Relaxed surfaces of Zn7As8Sn2K2 (P42/nmc)

Miller indices refer to the conventional cell with roughly a = 4.2 Å, c = 50.2 Å. A slab's termination, or an adsorbate's site, needn't be the most stable one. Unless it was free, the lattice is the bulk crystal's, which may come from another functional.

A (001) slab (16 As, 4 K, 4 Sn and 14 Zn atoms), relaxed in r2SCAN+rVV10:
38
Lattice="4.1823 0 0 0 4.1823 0 0 0 63.3761" pbc="T T F"
K 2.091 0 7.726
As 0 2.091 9.044
Zn 0 0 10.43
Zn 2.091 2.091 10.619
As 2.091 0 12.003
Zn 0 0 13.432
As 0 2.091 14.674
Sn 2.091 2.091 16.264
As 2.091 0 17.855
Zn 0 0 19.141
As 0 2.091 20.429
Sn 2.091 2.091 22.018
As 2.091 0 23.608
Zn 0 0 24.848
As 0 2.091 26.28
Zn 2.091 2.091 27.657
Zn 0 0 27.846
As 2.091 0 29.241
K 0 2.091 30.503
K 2.091 0 32.873
As 0 2.091 34.135
Zn 2.091 2.091 35.53
Zn 0 0 35.719
As 2.091 0 37.096
Zn 2.091 2.091 38.528
As 0 2.091 39.768
Sn 0 0 41.358
As 2.091 0 42.947
Zn 2.091 2.091 44.235
As 0 2.091 45.521
Sn 0 0 47.112
As 2.091 0 48.702
Zn 2.091 2.091 49.944
As 0 2.091 51.373
Zn 0 0 52.757
Zn 2.091 2.091 52.946
As 2.091 0 54.333
K 0 2.091 55.65

A (103) slab (48 As, 12 K, 12 Sn and 42 Zn atoms), relaxed in r2SCAN+rVV10:
114
Lattice="4.1823 0 0 0 51.7318 0 0 0 27.8049" pbc="T T F"
As 2.091 50.103 7.975
Zn 2.091 6.147 8.065
K 2.091 34.509 8.147
As 0 41.421 8.149
As 0 7.384 8.171
Zn 2.091 40.243 8.286
Zn 0 48.94 8.403
As 2.091 18.037 8.505
K 0 11.346 8.72
As 0 27.045 8.74
Sn 2.091 45.206 9.318
As 2.091 3.996 9.361
As 2.091 37.846 9.429
Zn 0 39.166 9.361
Sn 0 19.229 9.517
Zn 2.091 27.79 9.642
As 0 46.766 9.567
Zn 0 2.76 9.762
As 2.091 23.428 9.833
As 0 14.878 9.889
As 0 32.722 9.945
Zn 0 5.708 9.966
Zn 2.091 31.464 10.025
Sn 0 24.976 10.302
Zn 2.091 13.74 10.354
Zn 2.091 16.487 10.432
Sn 2.091 50.921 10.385
K 2.091 8.243 10.553
Zn 0 41.992 10.551
As 0 0.702 10.974
As 2.091 43.189 10.989
K 0 36.163 11.108
As 2.091 11.532 11.361
As 2.091 29.411 11.498
As 0 20.623 11.669
Zn 2.091 4.82 11.82
Zn 2.091 21.981 11.758
Zn 2.091 38.856 11.817
Zn 0 13.088 11.902
Zn 0 30.741 11.866
Zn 0 47.572 11.95
As 2.091 48.895 12.104
As 0 40.152 12.293
As 0 6.314 12.363
K 2.091 33.459 12.512
As 0 26.159 12.719
As 2.091 17 12.799
K 0 9.79 13.113
Zn 2.091 27.335 13.232
Zn 0 1.446 13.283
Sn 0 18.549 13.292
Sn 2.091 44.268 13.363
As 2.091 2.928 13.504
As 2.091 36.765 13.557
As 0 45.842 13.673
Zn 2.091 12.336 13.824
Zn 0 38.167 13.831
Zn 0 4.401 13.981
Zn 2.091 30.302 13.973
As 2.091 22.627 14.132
As 0 31.703 14.248
As 0 13.809 14.301
Sn 0 24.2 14.442
Zn 2.091 15.29 14.522
Sn 2.091 49.92 14.513
Zn 0 41.134 14.573
K 2.091 6.946 14.692
As 0 51.469 15.005
As 2.091 42.309 15.086
K 0 35.01 15.293
As 2.091 10.422 15.442
As 2.091 28.316 15.512
As 0 19.573 15.7
Zn 2.091 3.648 15.903
Zn 2.091 20.897 15.855
Zn 2.091 37.728 15.939
Zn 0 11.917 15.984
Zn 0 29.612 15.988
Zn 0 46.487 16.047
As 2.091 47.846 16.136
As 0 39.058 16.307
As 0 5.204 16.443
K 2.091 32.306 16.697
As 2.091 16.035 16.831
As 0 25.279 16.816
K 0 8.494 17.252
Zn 2.091 26.476 17.254
Zn 0 0.25 17.373
Sn 0 17.547 17.42
Zn 0 2.997 17.451
Sn 2.091 43.493 17.503
Zn 2.091 11.029 17.839
Zn 0 37.005 17.78
As 2.091 1.859 17.916
As 2.091 35.747 17.86
Zn 2.091 13.976 18.043
As 0 45.04 17.972
As 2.091 21.703 18.238
Zn 0 40.679 18.163
Sn 2.091 49.239 18.288
As 0 12.741 18.444
Zn 2.091 29.302 18.444
As 0 30.622 18.376
Sn 0 23.263 18.487
K 2.091 5.39 19.085
As 2.091 41.424 19.065
As 0 50.431 19.3
Zn 2.091 19.528 19.402
Zn 0 28.225 19.519
As 2.091 9.353 19.634
Zn 0 10.589 19.74
As 2.091 27.048 19.656
K 0 33.96 19.658
As 0 18.366 19.83

A (104) slab (48 As, 12 K, 12 Sn and 42 Zn atoms), relaxed in r2SCAN+rVV10 with the first 40 atoms held:
114
Lattice="4.1823 0 0 0 52.902 0 0 0 27.463" pbc="T T F"
As 0 20.601 11.748
As 0 47.052 11.748
Zn 0 1.446 11.975
Zn 2.091 21.822 12.155
Zn 0 42.198 12.334
As 2.091 2.804 12.428
As 2.091 29.255 12.428
K 0 9.721 12.53
K 0 36.172 12.53
As 2.091 16.924 12.726
As 2.091 43.375 12.726
Zn 0 4.291 12.924
Zn 0 30.561 12.863
Sn 2.091 51.002 13.064
Sn 0 18.432 13.229
Zn 2.091 12.241 13.369
Zn 2.091 38.873 13.43
As 0 26.059 13.567
As 0 52.51 13.567
K 2.091 6.811 13.764
K 2.091 33.262 13.764
As 0 13.728 13.865
As 0 40.179 13.865
Zn 2.091 27.236 13.959
Zn 0 47.612 14.138
Zn 2.091 15.086 14.318
As 2.091 22.382 14.545
As 2.091 48.833 14.545
Zn 2.091 3.448 14.847
As 2.091 10.257 14.912
Zn 2.091 30.081 14.908
As 2.091 36.708 14.912
Sn 0 23.89 15.048
Sn 2.091 44.221 15.213
As 0 4.952 15.348
As 0 31.403 15.348
Zn 0 11.761 15.414
Zn 0 38.03 15.353
As 0 19.279 15.715
As 0 45.73 15.715
As 0 21.957 7.735
K 0 12.307 8.219
K 0 38.715 8.228
As 2.091 4.378 8.274
As 2.091 18.346 8.477
As 2.091 30.575 8.451
Zn 0 2.832 8.64
Zn 2.091 22.689 8.559
As 2.091 45.029 8.639
Sn 2.091 52.273 8.614
Zn 0 43.897 8.981
Zn 0 5.346 9.202
Sn 0 19.798 9.199
K 2.091 34.14 9.242
Zn 0 31.387 9.264
K 2.091 8.07 9.427
As 0 27.354 9.42
As 0 0.729 9.646
As 0 15.166 9.707
Zn 2.091 28.479 9.903
As 0 41.575 9.853
Zn 2.091 40.477 10.108
Zn 2.091 14.055 10.194
Zn 2.091 16.842 10.312
As 2.091 50.327 10.488
Zn 0 49.15 10.602
As 2.091 23.795 10.704
As 2.091 38.027 10.703
As 2.091 11.603 10.792
Zn 2.091 4.793 10.936
Zn 2.091 31.334 10.928
Sn 0 25.362 11.008
Sn 2.091 45.557 11.155
As 0 6.412 11.341
As 0 32.814 11.375
Zn 0 13.084 11.465
Zn 0 39.287 11.494
Zn 0 52.82 16.028
Zn 2.091 20.475 16.072
As 2.091 1.394 16.237
As 2.091 27.998 16.425
Zn 0 40.837 16.438
As 2.091 15.851 16.618
K 0 8.092 16.686
K 0 34.605 16.729
As 2.091 42.047 16.666
Zn 0 3.014 16.855
Zn 0 29.44 16.943
Sn 2.091 49.711 17.056
Zn 2.091 10.762 17.313
Zn 2.091 25.826 17.371
Zn 2.091 37.492 17.374
Sn 0 17.271 17.53
Zn 2.091 13.697 17.6
As 0 24.652 17.616
As 0 38.873 17.806
As 0 51.158 17.774
As 0 12.444 17.923
Zn 0 46.402 18.108
As 2.091 47.524 18.484
Zn 2.091 2.233 18.599
As 2.091 20.704 18.632
Sn 0 22.221 18.603
Zn 2.091 29.106 18.797
Sn 2.091 43.472 18.82
As 2.091 9.069 19.095
As 2.091 35.608 19.112
Zn 0 10.293 19.182
Zn 0 36.783 19.233
As 0 3.182 19.305
As 0 30.036 19.394
K 2.091 5.672 19.69
As 0 44.497 19.909
K 2.091 32.449 20.082

A (203) slab (80 As, 20 K, 20 Sn and 70 Zn atoms), relaxed in r2SCAN+rVV10 with the first 74 atoms held:
190
Lattice="4.1823 0 0 0 101.1556 0 0 0 26.0055" pbc="T T F"
Zn 2.091 30.303 11.117
K 0 63.685 11.075
Sn 2.091 97.523 11.09
As 2.091 14.36 11.231
As 2.091 82.301 11.294
As 0 99.101 11.287
Zn 0 15.933 11.428
Zn 0 49.8 11.446
Zn 2.091 66.32 11.404
Zn 2.091 33.279 11.489
Zn 0 83.667 11.465
As 2.091 51.077 11.606
As 0 67.876 11.599
As 0 34.662 11.662
Sn 2.091 2.077 11.803
Zn 2.091 69.296 11.776
K 2.091 86.492 11.818
As 2.091 19.949 11.93
As 0 3.654 12
Sn 0 21.526 12.127
K 0 38.267 12.112
Zn 0 55.462 12.154
As 2.091 56.882 12.332
As 0 73.682 12.324
As 2.091 90.097 12.269
Zn 0 91.48 12.442
Zn 2.091 7.67 12.503
Zn 2.091 41.092 12.465
Zn 0 58.438 12.526
Zn 2.091 74.959 12.484
As 2.091 25.658 12.644
As 0 42.458 12.636
As 0 9.243 12.699
Sn 0 27.236 12.841
Zn 0 94.456 12.814
K 2.091 61.073 12.856
As 0 79.391 13.038
As 2.091 95.686 12.967
K 0 12.848 13.15
Sn 2.091 46.686 13.165
Zn 2.091 80.621 13.192
As 2.091 64.678 13.306
As 2.091 31.464 13.369
As 0 48.263 13.362
Zn 2.091 15.483 13.479
Zn 0 32.83 13.54
Zn 0 66.251 13.503
Zn 0 100.118 13.521
Zn 2.091 83.597 13.564
As 2.091 0.239 13.681
As 0 17.039 13.674
As 0 84.98 13.737
Zn 2.091 18.459 13.851
K 2.091 35.655 13.893
Sn 2.091 52.395 13.878
As 2.091 70.268 14.005
As 0 53.972 14.075
Zn 0 4.625 14.229
Sn 0 71.845 14.202
K 0 88.585 14.187
As 2.091 39.259 14.344
As 2.091 6.045 14.407
As 0 22.845 14.399
Zn 0 40.643 14.517
Zn 2.091 91.41 14.54
Zn 0 7.601 14.601
Zn 2.091 24.122 14.559
Zn 2.091 57.989 14.578
As 2.091 75.977 14.719
As 0 92.776 14.711
As 0 59.562 14.774
K 2.091 10.236 14.931
Zn 0 43.618 14.889
Sn 0 77.554 14.916
K 0 39.866 7.446
As 2.091 20.37 7.516
As 2.091 57.533 8.016
As 2.091 90.811 7.993
Sn 0 21.822 8.113
K 0 88.301 8.121
As 0 74.034 8.225
As 2.091 26.057 8.286
K 2.091 61.796 8.305
As 0 9.918 8.406
As 0 43.092 8.403
Zn 2.091 8.671 8.483
Zn 0 91.832 8.459
K 0 13.694 8.572
Zn 0 56.091 8.671
Zn 0 58.695 8.695
As 0 79.766 8.676
Zn 2.091 74.944 8.841
As 2.091 96.377 8.773
Sn 0 27.478 8.912
Zn 2.091 42.038 8.903
As 0 48.994 9.024
As 2.091 65.266 9.097
As 0 17.437 9.183
As 2.091 31.921 9.17
K 2.091 35.646 9.279
Zn 0 95.335 9.323
As 2.091 0.999 9.445
Sn 2.091 47.512 9.42
Sn 2.091 52.629 9.384
Zn 2.091 84.153 9.448
As 0 85.282 9.449
Zn 0 66.464 9.49
Zn 2.091 80.642 9.48
Zn 2.091 19.146 9.644
As 2.091 70.628 9.725
Zn 0 32.839 9.824
Zn 2.091 16.417 9.874
Zn 0 101.071 9.858
As 2.091 6.694 10.058
As 2.091 39.732 10.057
As 0 54.215 10.065
Sn 0 72.204 10.097
As 0 23.354 10.223
Zn 2.091 91.715 10.346
Zn 0 8.452 10.395
Zn 2.091 24.67 10.387
Zn 0 41.207 10.374
Zn 0 5.5 10.498
Zn 2.091 58.563 10.467
As 0 60.2 10.566
As 0 93.246 10.606
Zn 0 44.137 10.652
As 2.091 76.551 10.659
Sn 0 78.159 10.683
K 2.091 10.945 10.765
As 2.091 45.384 10.897
As 0 29.063 10.982
As 2.091 44.858 15.023
As 0 28.537 15.108
K 0 62.976 15.24
Sn 2.091 96.918 15.322
As 0 98.526 15.347
As 2.091 13.721 15.439
Zn 2.091 29.784 15.354
As 2.091 81.831 15.399
Zn 0 15.358 15.539
Zn 2.091 68.421 15.507
Zn 2.091 32.714 15.631
Zn 0 49.252 15.619
Zn 2.091 65.469 15.61
Zn 0 83.362 15.659
As 2.091 50.567 15.783
Sn 2.091 1.718 15.908
As 2.091 19.706 15.94
As 0 34.189 15.948
As 0 67.227 15.947
Zn 0 57.505 16.132
Zn 2.091 74.006 16.148
Zn 2.091 41.082 16.181
As 0 3.294 16.28
Zn 0 54.775 16.362
Zn 2.091 7.457 16.515
Zn 0 94.435 16.526
Sn 0 21.293 16.622
Sn 0 26.41 16.586
As 0 72.923 16.561
As 2.091 89.795 16.556
Zn 0 90.924 16.558
K 0 38.276 16.726
Zn 2.091 79.742 16.682
As 0 42 16.835
As 2.091 56.485 16.822
As 0 8.656 16.909
As 2.091 24.927 16.982
Zn 0 31.883 17.102
Sn 2.091 46.444 17.093
As 0 78.7 17.232
Zn 0 100.133 17.165
Zn 2.091 15.227 17.31
Zn 2.091 17.831 17.335
As 2.091 95.311 17.329
K 2.091 60.227 17.434
Zn 0 65.25 17.522
Zn 2.091 83.245 17.547
As 2.091 30.83 17.603
As 2.091 64.003 17.6
K 0 12.125 17.701
As 0 47.864 17.719
As 2.091 101.043 17.781
Sn 2.091 52.099 17.892
K 2.091 86.776 17.884
As 0 16.389 17.989
As 0 84.266 18.012
As 0 53.551 18.489
K 2.091 34.055 18.559

A (113) slab (64 As, 16 K, 16 Sn and 56 Zn atoms), relaxed in r2SCAN+rVV10 with the first 57 atoms held:
152
Lattice="5.9146 0 0 2.9573 50.9654 0 0 0 27.0545" pbc="T T F"
As 7.393 44.765 11.43
As 7.393 28.337 11.529
Zn 2.957 4.075 11.745
K 4.436 12.236 11.686
Sn 5.915 20.848 11.707
As 1.479 13.478 11.906
As 4.436 30.967 11.994
As 4.436 47.896 11.984
Zn 2.957 40.333 12.148
Zn 5.915 6.84 12.234
Zn 2.957 23.681 12.208
Zn 5.915 40.522 12.182
Zn 2.957 7.028 12.267
As 4.436 16.395 12.421
As 7.393 50.431 12.432
As 7.393 33.884 12.51
Sn 5.915 26.514 12.708
K 4.436 35.126 12.729
Zn 2.957 43.287 12.67
As 1.479 19.025 12.886
As 1.479 2.596 12.985
K 7.393 37.461 13.142
Zn 2.957 29.3 13.201
Sn 5.915 46.073 13.163
As 4.436 22.156 13.44
As 4.436 38.703 13.362
As 4.436 5.227 13.45
Zn 5.915 14.593 13.604
Zn 2.957 14.782 13.638
Zn 5.915 32.065 13.69
Zn 2.957 32.254 13.723
Zn 2.957 48.906 13.664
As 1.479 24.691 13.888
As 7.393 41.62 13.877
As 1.479 8.143 13.966
Zn 5.915 17.547 14.126
Sn 2.957 0.774 14.165
K 4.436 9.386 14.185
As 4.436 44.25 14.342
As 4.436 27.822 14.441
K 1.479 11.721 14.598
Sn 2.957 20.333 14.619
Zn 5.915 3.56 14.657
As 4.436 12.963 14.818
As 7.393 30.452 14.906
As 7.393 47.381 14.896
Zn 2.957 6.325 15.146
Zn 5.915 23.166 15.12
Zn 5.915 39.819 15.06
Zn 2.957 40.007 15.094
Zn 5.915 6.514 15.179
As 1.479 15.88 15.333
As 4.436 49.916 15.344
As 4.436 33.369 15.422
Sn 2.957 25.999 15.621
K 7.393 34.611 15.641
Zn 5.915 42.772 15.582
K 4.378 8.794 6.581
As 7.423 42.878 7.756
As 1.418 8.985 7.918
As 6.63 26.43 8.012
Sn 2.44 2.126 8.205
Zn 5.791 15.788 8.272
As 4.859 28.148 8.35
K 1.417 12.473 8.372
Zn 3.402 16.29 8.353
Zn 2.53 32.896 8.412
As 5.129 46.222 8.365
Zn 5.44 32.847 8.569
Zn 8.545 49.525 8.637
Zn 5.136 18.128 8.674
As 6.987 31.137 8.726
As 4.353 13.969 8.847
K 4.301 39.597 9.005
Sn 3.564 22.388 9.09
As 3.983 34.546 9.174
As 6.962 47.836 9.183
Zn 7.181 41.175 9.329
Zn 3.288 42.953 9.265
Zn 0.64 3.807 9.378
Zn 2.783 7.693 9.415
Zn 6.13 44.193 9.418
Zn 5.997 7.749 9.458
As 1.47 17.064 9.55
As 4.399 50.885 9.508
Zn 6.101 24.674 9.559
Sn 2.796 27.029 9.645
K 7.012 36.016 9.585
As 4.238 19.909 9.95
As 4.321 2.988 9.976
Sn 3.143 46.494 10.223
Zn 5.483 29.293 10.38
As 1.512 5.819 10.454
As 1.373 22.752 10.458
As 7.317 39.17 10.508
Zn 2.954 15.099 10.739
Zn 5.963 15.225 10.822
Zn 5.922 49.378 10.804
As 4.388 8.682 11.003
As 4.266 25.256 11.001
Zn 6.501 32.063 11.034
Zn 3.202 32.83 10.975
As 4.59 42.313 11.095
Sn 5.881 1.259 11.256
K 1.444 10.042 11.268
Zn 3.116 18.21 11.328
As 4.452 18.488 15.713
As 4.522 2.038 15.846
Zn 5.792 28.943 16.127
Sn 3.04 45.641 16.062
As 1.623 4.551 16.198
As 1.36 21.613 16.32
K 4.404 36.572 16.427
As 7.329 38.229 16.362
Zn 6.11 14.081 16.617
Zn 5.884 48.42 16.587
As 4.393 7.706 16.74
Zn 3.236 14.056 16.756
Zn 2.866 31.61 16.838
As 4.399 24.157 16.901
As 4.592 41.029 16.927
Zn 2.974 17.079 17.047
Zn 5.795 32.028 16.96
Sn 0.081 0.232 17.177
As 7.137 27.119 17.246
As 7.153 44.081 17.274
K 1.469 8.83 17.499
Zn 2.95 42.555 17.488
Zn 3.185 3.014 17.647
Sn 5.928 19.673 17.582
As 1.664 12.478 17.72
Zn 3.29 22.113 17.697
Zn 2.887 28.706 17.702
As 4.141 47.109 17.909
As 4.68 15.595 17.97
As 4.707 30.045 18.043
Zn 3.019 39.055 17.988
Zn 0.262 4.25 18.075
Zn 5.75 39.116 18.089
Zn 4.122 5.937 18.19
Sn 6.646 24.622 18.212
As 6.781 50.051 18.293
As 7.439 33.005 18.405
As 2.245 0.864 18.646
As 2.109 18.567 18.831
Sn 6.482 46.35 18.771
As 3.842 20.309 19.184
K 4.677 12.577 19.335
As 4.368 4.067 19.537
K 7.319 36.379 19.577
As 4.344 37.925 19.558
K 4.401 32.645 19.906
